Relaxed structures from a DFT study of a Si vacancy near the interface of SiO2 on the polar faces of 4H-SiC

They can include metastable forms and reference structures, such as a clean host or a free molecule. Learned potentials proposed many of the starting structures, and made any amorphous part.

A periodic cell (C91H8O63Si119), relaxed in r2SCAN:
281
Lattice="11.0972 0 0 -0.4268 11.089 0 -0.8096 0.6209 25.9901" pbc="T T T"
C 4.055 4.634 0.495
C 4.927 1.632 0.634
C 3.164 7.625 0.62
C 7.952 1.041 0.727
C 1.878 2.381 0.749
C 0.964 5.3 0.718
C 6.151 6.862 0.691
C 8.268 9.027 0.693
C 2.309 10.56 0.747
C 10.842 0.111 0.754
C 10.005 3.051 0.776
C 7.025 3.889 0.769
C 9.175 6.066 0.805
C 0.174 8.288 0.792
C 5.296 9.815 0.771
Si 3.619 2.896 1.222
Si 2.746 5.851 1.16
Si 6.588 2.174 1.34
Si 5.731 5.129 1.285
Si 7.846 7.32 1.343
Si 4.87 8.084 1.323
Si 1.886 8.817 1.331
Si 7.025 10.321 1.26
Si 1.451 0.661 1.369
Si 0.597 3.578 1.374
Si 8.729 4.316 1.383
Si -0.234 6.584 1.426
Si 9.974 9.499 1.369
Si 4.026 11.042 1.35
Si 9.624 1.364 1.486
C 2.739 5.841 3.114
C 6.585 2.151 3.228
C 3.611 2.897 3.153
C 5.72 5.11 3.185
C 7.867 7.318 3.225
C 4.869 8.071 3.205
C 1.893 8.804 3.22
C 7.024 10.312 3.181
C 4.025 11.037 3.229
C 1.458 0.669 3.251
C 9.591 1.388 3.322
C 0.608 3.608 3.254
C 8.725 4.355 3.256
C -0.233 6.571 3.28
C 9.989 9.52 3.25
Si 3.174 1.178 3.847
Si 5.3 3.386 3.836
Si 2.33 4.123 3.812
Si 7.428 5.594 3.849
Si 4.438 6.338 3.81
Si 1.485 7.07 3.842
Si 6.583 8.571 3.824
Si 3.595 9.307 3.849
Si 6.161 0.429 3.853
Si 0.198 1.895 3.915
Si 8.288 2.632 3.886
Si 10.434 4.843 3.886
Si 9.571 7.803 3.882
Si 0.607 10.026 3.87
Si 8.715 10.751 3.891
C 6.159 0.418 5.749
C 5.302 3.381 5.74
C 2.331 4.122 5.726
C 7.43 5.596 5.742
C 4.441 6.34 5.711
C 1.48 7.072 5.739
C 6.581 8.567 5.72
C 3.593 9.305 5.74
C 3.172 1.173 5.752
C 0.186 1.898 5.792
C 8.285 2.632 5.768
C 10.43 4.849 5.766
C 9.572 7.807 5.767
C 0.606 10.031 5.765
C 8.711 10.755 5.774
Si 4.872 8.066 6.34
Si 1.468 0.669 6.397
Si 9.564 1.395 6.389
Si 6.575 2.139 6.38
Si 3.602 2.893 6.383
Si 0.627 3.63 6.381
Si 8.714 4.362 6.374
Si 5.716 5.114 6.358
Si 2.751 5.842 6.371
Si -0.231 6.577 6.371
Si 7.849 7.329 6.361
Si 1.895 8.799 6.375
Si 9.996 9.532 6.396
Si 7.002 10.276 6.392
Si 4.025 11.024 6.38
C 5.712 5.121 8.245
C 7.841 7.338 8.241
C 4.871 8.066 8.214
C 1.465 0.674 8.288
C 9.558 1.391 8.267
C 6.57 2.131 8.269
C 3.604 2.886 8.286
C 0.631 3.633 8.263
C 8.715 4.362 8.255
C 2.749 5.841 8.269
C -0.231 6.582 8.251
C 1.893 8.801 8.262
C 9.996 9.536 8.285
C 6.998 10.275 8.287
C 4.022 11.018 8.277
Si 6.974 3.87 8.848
Si 9.137 6.122 8.837
Si 7.851 0.907 8.929
Si 4.872 1.645 8.937
Si 1.899 2.405 8.923
Si 10.024 3.109 8.857
Si 4.023 4.612 8.92
Si 1.048 5.356 8.914
Si 6.128 6.856 8.887
Si 3.191 7.573 8.882
Si 0.189 8.301 8.894
Si 8.28 9.046 8.912
Si 5.287 9.759 8.906
Si 2.318 10.524 8.903
Si -0.678 11.268 8.909
C 10.037 3.098 10.721
C 6.954 3.89 10.705
C 9.106 6.141 10.693
C 1.901 2.414 10.83
C 4.03 4.607 10.834
C 1.068 5.378 10.83
C 5.989 6.988 10.821
C 3.363 7.632 10.79
C 0.212 8.292 10.785
C 8.289 9.046 10.815
C 5.231 9.573 10.832
C 2.311 10.529 10.793
C -0.68 11.274 10.803
C 7.829 0.884 10.853
C 4.877 1.612 10.868
Si 8.713 4.364 11.115
C 4.822 8.073 11.181
Si 1.463 0.68 11.404
Si 5.73 5.173 11.407
Si -0.274 6.572 11.401
Si 7.796 7.336 11.421
Si 1.939 8.793 11.388
Si 10.015 9.54 11.4
Si 9.561 1.41 11.463
Si 6.585 2.171 11.461
Si 3.6 2.891 11.499
Si 0.61 3.639 11.461
Si 2.822 5.905 11.469
Si 6.949 10.193 11.48
Si 4.02 10.929 11.459
C 8.753 4.323 12.84
C 1.478 0.683 13.264
C 5.835 5.151 13.295
C -0.277 6.53 13.305
C 7.908 7.255 13.331
C 1.857 8.795 13.265
C 10.011 9.554 13.271
C 9.572 1.431 13.445
C 6.609 2.184 13.396
C 0.593 3.643 13.419
C 2.868 5.948 13.386
C 6.953 10.186 13.398
C 4.025 10.946 13.388
C 3.598 2.927 13.463
Si 7.667 5.425 13.818
Si 8.358 2.868 13.897
Si 10.21 4.787 13.862
Si 1.43 7.077 13.899
Si 9.613 7.814 13.868
Si 0.61 10.056 13.879
Si 6.16 0.412 13.984
Si 3.163 1.145 13.961
Si 0.229 1.879 13.997
Si 5.348 3.452 13.973
Si 2.298 4.241 14.045
Si 4.714 6.504 14.008
Si 3.493 9.223 13.988
Si 8.705 10.742 13.951
Si 6.628 8.374 14.176
C 8.737 4.395 15.166
H 1.266 7.179 15.345
O 9.626 7.956 15.501
O 0.695 10.207 15.528
O 6.023 0.454 15.597
O 2.973 1.016 15.594
O 5.517 3.638 15.606
O 4.789 6.172 15.632
O 3.381 8.871 15.596
O 8.777 10.518 15.589
O 0.443 1.657 15.659
O 2.025 4.494 15.664
O 7.1 8.521 15.768
Si 1.543 0.543 16.224
Si 8.604 9.014 16.2
H 8.72 4.437 16.252
Si 5.195 4.905 16.561
H 10.41 1.752 17.093
Si 2.417 5.121 17.115
O 2.466 6.739 17.12
Si 3.116 8.225 17.098
Si 6.225 0.779 17.153
O 7.461 1.807 17.303
O 3.89 4.546 17.448
O 6.292 5.25 17.691
O 4.898 1.495 17.762
O 4.579 8.2 17.765
O 8.912 8.982 17.762
O 1.229 11.501 17.825
O 6.099 10.441 17.873
O 10.023 1.529 17.951
O 2.122 9.119 18.012
O 1.503 4.564 18.329
Si 8.616 2.158 18.382
O 8.739 3.778 18.529
Si 5.62 9.082 18.619
O 8.982 6.481 18.707
Si 1.499 10.312 18.924
Si 8.451 7.995 18.956
O 6.838 8.094 19
Si 4.564 2.222 19.176
O 2.996 2.589 19.307
Si 5.9 5.04 19.289
O 5.485 3.493 19.482
Si 8.723 5.081 19.494
O 0.093 9.989 19.645
Si 1.883 3.695 19.662
H 4.86 5.957 19.747
O 8.161 1.448 19.767
O 4.894 9.538 19.976
O 2.535 10.638 20.147
O 0.529 2.986 20.204
O 7.253 5.241 20.156
O 4.985 1.146 20.297
O 9.073 8.569 20.32
O 9.821 4.872 20.653
Si 4.083 10.741 20.664
Si -0.979 9.692 20.824
O 2.43 4.656 20.878
Si 8.673 1.161 21.268
Si -0.511 3.597 21.302
O 9.275 10.993 21.29
O 9.517 2.475 21.724
O 1.046 6.7 21.753
O -0.202 9.044 22.09
O 7.356 0.914 22.2
Si 1.649 5.25 22.177
O 4.531 10.643 22.219
O 0.415 4.212 22.504
Si 0.196 7.641 22.761
Si 5.624 11.516 23.059
O 9.96 6.806 23.198
O 2.533 5.515 23.505
O 5.212 1.567 23.808
O 8.826 4.464 24.089
O 1.142 7.905 24.054
O 4.11 3.701 24.215
O 9.755 2.034 24.311
O 5.08 5.991 24.305
O 3.933 8.184 24.263
O 6.672 8.25 24.27
O 2.376 10.114 24.324
O 8.706 10.375 24.325
O 6.159 10.66 24.308
O -0.007 11.245 24.323
O 2.619 1.583 24.356
Si 9.582 5.881 24.464
Si 3.679 5.176 24.603
Si 4.074 2.203 24.738
Si 5.317 7.515 24.814
Si 2.438 8.561 24.764
Si 7.313 9.671 24.831
Si 1.493 11.321 24.894
Si 9.626 11.629 24.881
Si 8.788 3.126 25.038
O 7.433 2.147 25.317
O -0.103 5.664 25.278
O 8.538 6.765 25.346
H 0.985 3.014 25.644
H 6.248 4.496 25.665
H -0.658 8.862 25.687
H 4.453 10.447 25.669

A periodic cell (C91H8O63Si119), relaxed in r2SCAN:
281
Lattice="11.0972 0 0 -0.4268 11.089 0 -0.8096 0.6209 25.9901" pbc="T T T"
C 4.043 4.64 0.511
C 4.917 1.637 0.649
C 3.151 7.631 0.632
C 7.94 1.048 0.744
C 0.951 5.308 0.731
C 6.137 6.869 0.708
C 8.254 9.035 0.706
C 10.831 0.119 0.766
C 1.868 2.39 0.76
C 9.992 3.058 0.79
C 7.011 3.896 0.787
C 9.162 6.074 0.818
C 0.162 8.296 0.805
C 5.283 9.82 0.787
C 2.299 10.567 0.759
Si 3.609 2.903 1.238
Si 2.734 5.858 1.174
Si 5.718 5.137 1.304
Si 4.856 8.09 1.34
Si 1.875 8.825 1.344
Si 7.011 10.327 1.277
Si 1.441 0.67 1.379
Si 6.575 2.181 1.358
Si 0.586 3.586 1.386
Si 8.716 4.325 1.396
Si -0.247 6.592 1.437
Si 7.832 7.329 1.359
Si 9.96 9.506 1.379
Si 4.014 11.049 1.366
Si 9.613 1.371 1.499
C 2.729 5.849 3.131
C 6.571 2.158 3.246
C 3.6 2.905 3.171
C 5.705 5.12 3.207
C 7.849 7.327 3.243
C 4.854 8.078 3.225
C 1.881 8.813 3.233
C 7.008 10.316 3.2
C 4.013 11.042 3.246
C 1.448 0.679 3.259
C 9.579 1.393 3.335
C 0.597 3.616 3.266
C 8.711 4.364 3.269
C -0.247 6.579 3.291
C 9.972 9.527 3.26
Si 2.319 4.133 3.829
Si 4.424 6.348 3.835
Si 6.148 0.435 3.872
Si 3.165 1.184 3.865
Si 0.187 1.903 3.923
Si 8.276 2.639 3.897
Si 5.289 3.396 3.856
Si 10.422 4.85 3.895
Si 7.414 5.602 3.867
Si 1.472 7.077 3.85
Si 9.554 7.811 3.895
Si 6.564 8.577 3.852
Si 3.584 9.314 3.869
Si 0.59 10.038 3.872
Si 8.698 10.757 3.905
C 2.321 4.135 5.746
C 4.426 6.351 5.745
C 1.463 7.08 5.745
C 6.148 0.424 5.767
C 3.167 1.178 5.773
C 0.177 1.905 5.798
C 8.275 2.638 5.778
C 5.294 3.394 5.762
C 10.418 4.854 5.773
C 7.417 5.604 5.761
C 9.551 7.813 5.78
C 6.555 8.57 5.759
C 3.58 9.311 5.765
C 0.584 10.047 5.758
C 8.689 10.761 5.789
Si 1.458 0.677 6.402
Si 9.554 1.4 6.395
Si 6.565 2.146 6.393
Si 3.595 2.902 6.4
Si 0.616 3.636 6.388
Si 8.704 4.367 6.383
Si 5.707 5.128 6.388
Si 2.734 5.861 6.396
Si -0.246 6.582 6.372
Si 7.829 7.334 6.391
Si 4.844 8.071 6.398
Si 1.868 8.815 6.362
Si 9.98 9.541 6.398
Si 6.982 10.28 6.423
Si 4.022 11.026 6.409
C -0.245 6.584 8.246
C 1.835 8.839 8.224
C 1.46 0.684 8.292
C 9.555 1.393 8.268
C 6.566 2.137 8.276
C 3.602 2.899 8.302
C 0.623 3.634 8.268
C 8.709 4.363 8.26
C 5.706 5.141 8.284
C 2.723 5.864 8.308
C 7.816 7.34 8.275
C 4.821 8.063 8.309
C 9.977 9.546 8.279
C 6.975 10.274 8.325
C 4.03 11.012 8.316
Si 9.13 6.12 8.843
Si 7.851 0.916 8.935
Si 1.897 2.41 8.928
Si 10.02 3.108 8.861
Si 6.972 3.873 8.857
Si 4.014 4.633 8.933
Si 1.025 5.353 8.919
Si 3.072 7.632 8.932
Si 0.154 8.308 8.878
Si 8.276 9.052 8.925
Si 2.313 10.534 8.899
Si -0.679 11.27 8.911
Si 4.873 1.649 8.954
Si 6.104 6.875 8.974
Si 5.278 9.733 9.003
C 10.05 3.089 10.721
C 6.971 3.881 10.708
C 9.148 6.116 10.69
C 7.867 0.912 10.842
C 1.92 2.397 10.833
C 4.042 4.642 10.84
C 1.049 5.342 10.829
C 0.192 8.268 10.764
C 8.319 9.045 10.818
C 2.35 10.474 10.782
C -0.657 11.266 10.802
C 4.892 1.609 10.88
C 6.088 6.979 10.916
C 5.312 9.566 10.949
Si 8.73 4.354 11.121
Si 1.946 8.693 11.285
Si 1.491 0.647 11.404
Si 5.768 5.155 11.422
Si -0.268 6.553 11.406
Si 7.884 7.318 11.433
Si 10.038 9.533 11.404
Si 9.589 1.412 11.461
Si 6.607 2.168 11.469
Si 3.61 2.889 11.518
Si 0.611 3.605 11.47
Si 2.749 5.802 11.522
Si 7.029 10.243 11.48
Si 4.044 10.913 11.496
C 5.314 8.136 11.672
C 8.764 4.328 12.845
C 5.029 8.051 13.236
C 1.951 8.742 13.19
C 1.517 0.659 13.255
C 5.846 5.072 13.285
C -0.252 6.518 13.31
C 7.951 7.261 13.319
C 10.065 9.541 13.272
C 9.612 1.441 13.435
C 6.64 2.171 13.402
C 0.593 3.61 13.421
C 2.82 5.851 13.393
C 7.067 10.279 13.358
C 4.051 10.959 13.4
C 3.611 2.908 13.471
Si 7.67 5.431 13.822
Si 0.689 10.012 13.837
Si 8.382 2.867 13.9
Si 10.223 4.778 13.87
Si 4.611 6.322 13.887
Si 1.455 7.07 13.889
Si 9.641 7.803 13.874
Si 3.628 9.17 13.936
Si 8.778 10.768 13.947
Si 6.201 0.415 13.975
Si 3.2 1.126 13.962
Si 0.256 1.849 13.99
Si 5.373 3.412 13.977
Si 6.72 8.523 13.977
Si 2.275 4.176 14.059
C 8.749 4.392 15.17
H 1.284 7.21 15.329
O 4.848 6.222 15.528
O 9.593 7.945 15.505
O 0.774 10.161 15.489
O 6.064 0.43 15.589
O 2.992 1.022 15.594
O 0.449 1.604 15.646
O 5.528 3.653 15.605
O 7.041 8.569 15.62
O 3.425 8.862 15.558
O 8.8 10.518 15.581
O 1.999 4.467 15.673
Si 1.57 0.506 16.202
Si 8.538 9.009 16.152
H 8.733 4.431 16.256
Si 5.216 4.964 16.506
Si 6.24 0.747 17.147
H 10.415 1.703 17.106
Si 2.418 5.143 17.097
O 2.466 6.757 17.065
Si 3.135 8.239 17.05
O 7.463 1.79 17.305
O 3.911 4.611 17.394
O 6.302 5.315 17.646
O 4.898 1.443 17.748
O 8.803 8.963 17.721
O 4.584 8.184 17.754
O 1.224 11.483 17.806
O 6.12 10.41 17.867
O 10.023 1.509 17.969
O 2.15 9.124 17.99
O 1.53 4.603 18.336
Si 8.616 2.149 18.383
O 8.744 3.77 18.512
Si 5.611 9.066 18.622
O 8.977 6.473 18.693
Si 8.421 7.979 18.941
Si 1.508 10.301 18.907
O 6.808 8.062 19.037
Si 4.574 2.218 19.139
Si 5.902 5.047 19.237
O 3.013 2.615 19.27
O 5.513 3.487 19.383
Si 8.72 5.072 19.479
O 0.103 9.966 19.628
Si 1.901 3.713 19.656
H 4.848 5.934 19.719
O 8.151 1.458 19.774
O 4.879 9.553 19.964
O 7.244 5.232 20.127
O 2.531 10.653 20.135
O 0.545 3.001 20.188
O 4.978 1.169 20.293
O 9.073 8.566 20.284
O 9.811 4.86 20.646
Si 4.079 10.761 20.654
Si -0.979 9.681 20.801
O 2.445 4.655 20.889
Si 8.678 1.156 21.267
Si -0.504 3.592 21.29
O 9.273 10.981 21.27
O 9.54 2.459 21.721
O 1.044 6.695 21.76
O -0.215 9.034 22.077
O 7.363 0.917 22.209
Si 1.651 5.247 22.182
O 4.53 10.66 22.21
O 0.416 4.208 22.497
Si 0.19 7.639 22.761
Si 5.622 11.525 23.06
O 9.954 6.805 23.206
O 2.524 5.513 23.519
O 5.206 1.573 23.813
O 8.814 4.471 24.105
O 1.132 7.913 24.056
O 4.109 3.706 24.234
O 9.738 2.041 24.322
O 5.069 5.998 24.321
O 3.921 8.191 24.276
O 6.66 8.255 24.287
O 2.365 10.12 24.336
O 8.694 10.382 24.339
O 6.147 10.664 24.311
O -0.018 11.257 24.335
O 2.613 1.589 24.368
Si 9.572 5.889 24.476
Si 3.67 5.18 24.618
Si 4.07 2.206 24.749
Si 5.305 7.521 24.83
Si 2.425 8.566 24.773
Si 7.299 9.679 24.842
Si 1.483 11.328 24.906
Si 9.614 11.637 24.892
Si 8.774 3.133 25.052
O 7.418 2.155 25.334
O -0.113 5.673 25.291
O 8.53 6.775 25.358
H 0.979 3.026 25.655
H 6.231 4.504 25.683
H -0.669 8.87 25.699
H 4.442 10.451 25.685

A periodic cell (C91H8O63Si119, charge -1, net moment 3 μB), relaxed in r2SCAN:
281
Lattice="11.0972 0 0 -0.4268 11.089 0 -0.8096 0.6209 25.9901" pbc="T T T"
C 4.069 4.625 0.511
C 3.179 7.615 0.632
C 7.973 1.03 0.74
C 4.941 1.625 0.655
C 0.984 5.291 0.733
C 6.167 6.852 0.703
C 8.286 9.019 0.701
C 10.862 0.102 0.766
C 1.897 2.37 0.765
C 10.027 3.04 0.788
C 7.044 3.878 0.778
C 9.195 6.057 0.816
C 0.194 8.279 0.808
C 5.315 9.806 0.788
C 2.328 10.55 0.765
Si 3.634 2.888 1.246
Si 2.765 5.843 1.183
Si 5.749 5.118 1.301
Si 4.888 8.075 1.343
Si 7.044 10.31 1.282
Si 1.47 0.65 1.391
Si 6.608 2.163 1.354
Si 0.619 3.568 1.393
Si 8.749 4.306 1.394
Si -0.213 6.575 1.441
Si 7.864 7.311 1.356
Si 1.906 8.808 1.354
Si 9.994 9.49 1.384
Si 4.045 11.031 1.373
Si 9.645 1.353 1.502
C 2.764 5.832 3.133
C 6.607 2.136 3.236
C 3.629 2.886 3.17
C 5.74 5.098 3.196
C 7.889 7.308 3.234
C 4.89 8.06 3.223
C 1.919 8.794 3.24
C 7.046 10.298 3.197
C 4.046 11.023 3.249
C 1.48 0.656 3.269
C 9.615 1.374 3.335
C 0.633 3.597 3.268
C 8.749 4.343 3.261
C -0.206 6.56 3.29
C 10.012 9.512 3.263
Si 5.321 3.372 3.85
Si 2.354 4.117 3.837
Si 4.463 6.329 3.838
Si 6.604 8.557 3.85
Si 6.182 0.414 3.873
Si 3.198 1.165 3.873
Si 0.222 1.884 3.933
Si 8.31 2.619 3.896
Si 10.459 4.833 3.898
Si 7.452 5.582 3.859
Si 1.512 7.062 3.865
Si 9.596 7.793 3.895
Si 3.62 9.293 3.884
Si 0.632 10.013 3.896
Si 8.736 10.738 3.913
C 5.324 3.363 5.739
C 2.358 4.121 5.75
C 7.458 5.58 5.739
C 4.472 6.329 5.737
C 6.605 8.548 5.744
C 6.18 0.399 5.762
C 3.198 1.159 5.774
C 0.211 1.888 5.804
C 8.308 2.617 5.77
C 10.458 4.84 5.771
C 1.512 7.064 5.757
C 9.603 7.797 5.767
C 3.626 9.286 5.777
C 0.636 10.017 5.789
C 8.73 10.74 5.793
Si 1.492 0.659 6.42
Si 9.586 1.383 6.401
Si 6.595 2.122 6.384
Si 3.628 2.883 6.402
Si 0.653 3.623 6.397
Si 8.741 4.348 6.375
Si 5.75 5.096 6.372
Si 2.784 5.845 6.411
Si -0.2 6.571 6.38
Si 7.88 7.308 6.374
Si 4.911 8.042 6.407
Si 1.928 8.785 6.418
Si 10.021 9.517 6.415
Si 7.016 10.256 6.423
Si 4.052 11.007 6.418
C 8.747 4.343 8.241
C 5.751 5.082 8.232
C -0.189 6.577 8.248
C 7.894 7.311 8.226
C 1.484 0.668 8.304
C 9.579 1.381 8.27
C 6.589 2.106 8.259
C 3.624 2.881 8.296
C 0.657 3.63 8.271
C 2.788 5.856 8.315
C 4.922 8.032 8.294
C 1.932 8.788 8.312
C 10.02 9.527 8.293
C 7.004 10.253 8.32
C 4.048 10.999 8.319
Si 7.007 3.839 8.832
Si 9.183 6.102 8.822
Si 7.869 0.896 8.929
Si 1.92 2.402 8.939
Si 10.047 3.101 8.861
Si 4.064 4.611 8.937
Si 1.078 5.355 8.928
Si 0.211 8.296 8.916
Si 8.299 9.018 8.922
Si 2.334 10.524 8.939
Si -0.662 11.259 8.923
Si 4.891 1.643 8.951
Si 6.21 6.789 9
Si 3.252 7.585 8.984
Si 5.296 9.722 8.987
C 10.056 3.092 10.722
C 7.003 3.829 10.675
C 9.178 6.103 10.662
C 7.841 0.889 10.834
C 1.908 2.423 10.842
C 4.058 4.63 10.832
C 1.085 5.384 10.832
C 0.195 8.302 10.803
C 8.281 9.027 10.804
C 2.306 10.547 10.824
C -0.679 11.275 10.811
C 4.876 1.653 10.874
C 3.337 7.683 10.938
C 5.205 9.638 10.937
Si 8.733 4.354 11.102
Si 5.845 5.185 11.326
Si 7.783 7.224 11.324
Si 1.453 0.696 11.424
Si -0.269 6.572 11.403
Si 1.889 8.829 11.449
Si 9.989 9.538 11.407
Si 9.566 1.416 11.458
Si 6.596 2.174 11.454
Si 3.607 2.929 11.505
Si 0.614 3.645 11.464
Si 2.82 5.892 11.473
Si 6.977 10.223 11.451
Si 3.995 11.007 11.504
C 4.588 8.365 11.633
C 8.724 4.354 12.828
C 5.798 5.113 13.244
C 4.838 8.122 13.211
C 1.452 0.701 13.285
C -0.311 6.552 13.306
C 7.864 7.286 13.262
C 1.839 8.827 13.318
C 9.988 9.575 13.279
C 6.993 10.299 13.325
C 9.559 1.466 13.441
C 6.6 2.202 13.391
C 0.55 3.649 13.421
C 2.764 5.884 13.371
C 3.99 11.017 13.417
C 3.567 2.948 13.47
Si 7.608 5.466 13.778
Si 4.539 6.35 13.841
Si 9.548 7.827 13.832
Si 8.334 2.902 13.888
Si 5.331 3.459 13.945
Si 10.172 4.814 13.859
Si 1.392 7.095 13.903
Si 6.613 8.541 13.885
Si 0.582 10.069 13.905
Si 8.697 10.79 13.931
Si 6.147 0.453 13.961
Si 3.139 1.182 13.974
Si 0.198 1.899 13.999
Si 2.234 4.221 14.045
Si 3.522 9.255 14.014
C 8.694 4.431 15.151
H 1.231 7.165 15.35
O 4.802 6.276 15.49
O 9.467 7.95 15.472
O 6.898 8.57 15.543
O 6.049 0.447 15.583
O 2.931 1.067 15.611
O 5.489 3.702 15.584
O 3.349 8.97 15.644
O 0.645 10.242 15.558
O 8.671 10.524 15.566
O 0.395 1.689 15.669
O 1.978 4.51 15.67
Si 8.396 9.004 16.099
Si 1.504 0.582 16.23
H 8.67 4.477 16.237
Si 5.184 5.023 16.469
Si 6.205 0.751 17.14
H 10.366 1.75 17.083
Si 2.39 5.189 17.087
O 2.408 6.806 17.093
Si 3.077 8.287 17.101
O 7.415 1.804 17.33
O 3.89 4.678 17.385
O 6.273 5.373 17.617
O 4.856 1.436 17.744
O 8.664 8.957 17.672
O 1.625 0.463 17.837
O 4.53 8.191 17.797
O 6.076 10.412 17.866
O 9.988 1.541 17.951
O 2.108 9.166 18.061
O 1.511 4.636 18.332
Si 8.582 2.169 18.384
O 8.707 3.79 18.52
Si 5.561 9.085 18.645
O 8.934 6.5 18.7
Si 8.357 8.003 18.929
Si 1.476 10.373 18.937
Si 4.553 2.243 19.118
O 6.748 8.08 19.092
Si 5.868 5.079 19.199
O 2.994 2.645 19.256
O 5.498 3.512 19.327
Si 8.68 5.095 19.48
Si 1.886 3.744 19.643
H 4.808 5.947 19.7
O 0.069 10.036 19.651
O 8.147 1.471 19.784
O 4.827 9.6 19.977
O 7.199 5.255 20.113
O 0.525 3.04 20.178
O 9.043 8.615 20.247
O 2.494 10.731 20.172
O 4.964 1.22 20.297
O 9.773 4.887 20.649
Si 4.049 10.819 20.669
Si 10.088 9.706 20.807
O 2.443 4.67 20.884
Si 8.67 1.183 21.279
Si -0.521 3.628 21.284
O 9.252 10.999 21.308
O 9.534 2.487 21.724
O 1.06 6.716 21.755
O -0.245 9.028 22.068
O 7.357 0.951 22.22
Si 1.658 5.264 22.179
O 4.515 10.71 22.219
O 0.408 4.239 22.487
Si 0.195 7.648 22.759
Si 5.63 11.537 23.075
O 9.975 6.794 23.207
O 2.534 5.52 23.516
O 5.239 1.579 23.858
O 1.144 7.93 24.047
O 8.852 4.452 24.104
O 4.094 3.695 24.225
O 9.786 2.025 24.319
O 5.085 5.98 24.316
O 3.942 8.17 24.272
O 6.684 8.237 24.284
O 2.405 10.111 24.344
O 8.715 10.373 24.334
O 6.166 10.639 24.293
O 0.012 11.222 24.339
O 2.631 1.572 24.372
Si 9.606 5.872 24.478
Si 3.68 5.173 24.617
Si 4.079 2.202 24.766
Si 5.328 7.503 24.829
Si 2.45 8.555 24.776
Si 7.322 9.665 24.84
Si 1.51 11.309 24.916
Si 9.645 11.618 24.894
Si 8.818 3.113 25.053
O 7.469 2.126 25.329
O -0.076 5.662 25.288
O 8.561 6.756 25.356
H 1.005 3.001 25.66
H 6.265 4.486 25.674
H -0.633 8.856 25.702
H 4.473 10.439 25.685
